Relaxed surfaces of RbNa2CrO4 (I-42m)

Miller indices refer to the conventional cell with roughly a = 5.9 Å, c = 7.6 Å. A slab's termination, or an adsorbate's site, needn't be the most stable one. Unless it was free, the lattice is the bulk crystal's, which may come from another functional.

A (101) slab (4 Cr, 8 Na, 16 O and 4 Rb atoms), relaxed in r2SCAN+U with the first 10 atoms held:
32
Lattice="5.7809 0 0 0 9.415 0 0 0 25.0257" pbc="T T F"
Na 2.89 0.85 10.124
Na 0 5.557 10.124
O 3.865 4.286 10.369
O 0.974 8.994 10.369
Rb 0 2.316 11.264
Rb 2.89 7.023 11.264
O 3.865 0.346 12.159
O 0.974 5.053 12.159
Na 2.89 3.782 12.405
Na 0 8.49 12.405
Rb 2.897 1.289 6.879
O 3.777 3.857 7.574
O 1.157 8.698 7.646
Na 2.816 7.127 7.895
Na 5.69 2.926 8.202
O 4.874 0.867 8.791
O 1.848 5.413 8.903
Cr 0.057 8.861 8.933
Cr 2.876 4.077 8.981
O 4.793 7.511 9.028
O 1.92 2.652 9.137
O 4.813 6.69 13.394
O 1.897 1.824 13.499
Cr 5.768 5.264 13.549
Cr 2.946 0.477 13.595
O 4.737 3.929 13.628
O 1.985 8.469 13.735
Na 2.804 6.411 14.328
Na 5.704 2.212 14.634
O 4.046 0.64 14.882
O 0.888 5.484 14.955
Rb 0.013 8.053 15.652

A (101) slab with H2O added as an adsorbate (4 Cr, 2 H, 8 Na, 17 O and 4 Rb atoms), relaxed in r2SCAN+U with the first 11 atoms held:
35
Lattice="5.7809 0 0 0 9.415 0 0 0 25.0257" pbc="T T F"
Rb 2.897 1.289 6.876
O 3.777 3.857 7.572
O 1.157 8.698 7.643
Na 2.816 7.127 7.892
Na 5.69 2.926 8.2
O 4.874 0.867 8.788
O 1.848 5.413 8.9
Cr 0.057 8.861 8.931
Cr 2.876 4.077 8.979
O 4.793 7.511 9.026
O 1.92 2.652 9.134
Na 5.724 5.674 10.049
Na 2.922 0.799 10.1
O 3.898 4.243 10.345
O 0.952 8.996 10.382
Rb 0.039 2.364 11.311
Rb 2.914 7.001 11.256
O 0.987 5.097 12.091
O 3.86 0.475 12.182
Na 0.005 8.564 12.412
Na 2.839 3.744 12.515
O 4.887 6.726 13.434
Cr 0.05 5.285 13.507
Cr 2.895 0.519 13.576
O 1.832 1.83 13.593
O 4.793 3.941 13.598
O 2.005 8.49 13.625
Na 2.97 6.6 14.628
Na 5.601 2.214 14.691
O 1.038 5.446 14.863
O 3.961 0.566 14.966
Rb 0.254 7.932 15.739
H 3.46 9.026 15.858
O 3.149 8.182 16.465
H 3.231 8.458 17.38

A (101) slab with H2O added as an adsorbate (4 Cr, 2 H, 8 Na, 17 O and 4 Rb atoms), relaxed in r2SCAN+U with the first 11 atoms held:
35
Lattice="5.7809 0 0 0 9.415 0 0 0 25.0257" pbc="T T F"
Rb 2.897 1.289 6.876
O 3.777 3.857 7.572
O 1.157 8.698 7.643
Na 2.816 7.127 7.892
Na 5.69 2.926 8.2
O 4.874 0.867 8.788
O 1.848 5.413 8.9
Cr 0.057 8.861 8.931
Cr 2.876 4.077 8.979
O 4.793 7.511 9.026
O 1.92 2.652 9.134
Na 2.912 0.818 10.139
Na 5.762 5.693 10.141
O 3.913 4.258 10.335
O 0.953 8.992 10.379
Rb 2.934 7.079 11.169
Rb 5.757 2.307 11.308
O 3.87 0.331 12.19
O 1.106 5.285 12.343
Na 2.854 3.723 12.424
Na 0.016 8.491 12.392
O 1.809 1.833 13.303
O 4.711 6.699 13.393
Cr 2.848 0.515 13.542
O 4.81 3.897 13.565
Cr 5.719 5.322 13.618
O 1.919 8.504 13.706
Na 2.628 6.392 14.198
Na 5.729 2.2 14.761
O 3.743 0.805 14.982
O 0.723 5.573 15.085
Rb 5.669 8.185 15.693
H 2.409 1.078 15.918
O 1.528 1.206 16.404
H 1.737 1.799 17.129

A (101) slab with NH3 added as an adsorbate (4 Cr, 3 H, 1 N, 8 Na, 16 O and 4 Rb atoms), relaxed in r2SCAN+U with the first 11 atoms held:
36
Lattice="5.7809 0 0 0 9.415 0 0 0 25.0257" pbc="T T F"
Rb 2.897 1.289 6.876
O 3.777 3.857 7.572
O 1.157 8.698 7.643
Na 2.816 7.127 7.892
Na 5.69 2.926 8.2
O 4.874 0.867 8.788
O 1.848 5.413 8.9
Cr 0.057 8.861 8.931
Cr 2.876 4.077 8.979
O 4.793 7.511 9.026
O 1.92 2.652 9.134
Na 2.911 0.798 10.104
Na 5.758 5.695 10.13
O 3.914 4.248 10.335
O 0.951 8.991 10.379
Rb 2.941 7.075 11.191
Rb 5.775 2.325 11.329
O 3.831 0.392 12.151
O 1.098 5.164 12.29
Na 2.83 3.589 12.398
Na 0.05 8.641 12.435
O 1.757 1.746 13.441
O 4.853 6.782 13.396
Cr 2.888 0.464 13.58
O 4.707 4.019 13.589
Cr 5.765 5.344 13.586
O 2.013 8.414 13.703
Na 2.774 6.284 14.168
Na 5.601 2.293 14.766
O 3.9 0.742 14.91
O 0.831 5.523 15.042
Rb 0.015 8.171 15.657
H 2.339 2.35 15.812
H 1.515 3.766 16
N 1.593 2.803 16.338
H 1.892 2.852 17.303

A (101) slab (4 Cr, 8 Na, 16 O and 4 Rb atoms), relaxed in r2SCAN+U with the first 11 atoms held:
32
Lattice="5.7809 0 0 0 9.415 0 0 0 25.0257" pbc="T T F"
Rb 2.897 1.289 6.876
O 3.777 3.857 7.572
O 1.157 8.698 7.643
Na 2.816 7.127 7.892
Na 5.69 2.926 8.2
O 4.874 0.867 8.788
O 1.848 5.413 8.9
Cr 0.057 8.861 8.931
Cr 2.876 4.077 8.979
O 4.793 7.511 9.026
O 1.92 2.652 9.134
Na 2.907 0.79 10.089
Na 5.758 5.696 10.13
O 3.919 4.242 10.331
O 0.939 8.995 10.387
Rb 2.939 7.085 11.19
Rb 0.005 2.308 11.323
O 3.797 0.407 12.14
O 1.109 5.17 12.271
Na 2.825 3.572 12.392
Na 0.044 8.66 12.468
O 4.839 6.776 13.37
O 1.795 1.761 13.546
O 4.706 4.007 13.539
Cr 2.925 0.467 13.616
Cr 5.758 5.338 13.554
O 2.033 8.428 13.752
Na 2.756 6.255 14.152
Na 5.647 2.338 14.682
O 4.052 0.703 14.861
O 0.792 5.506 15.019
Rb 5.778 8.074 15.668
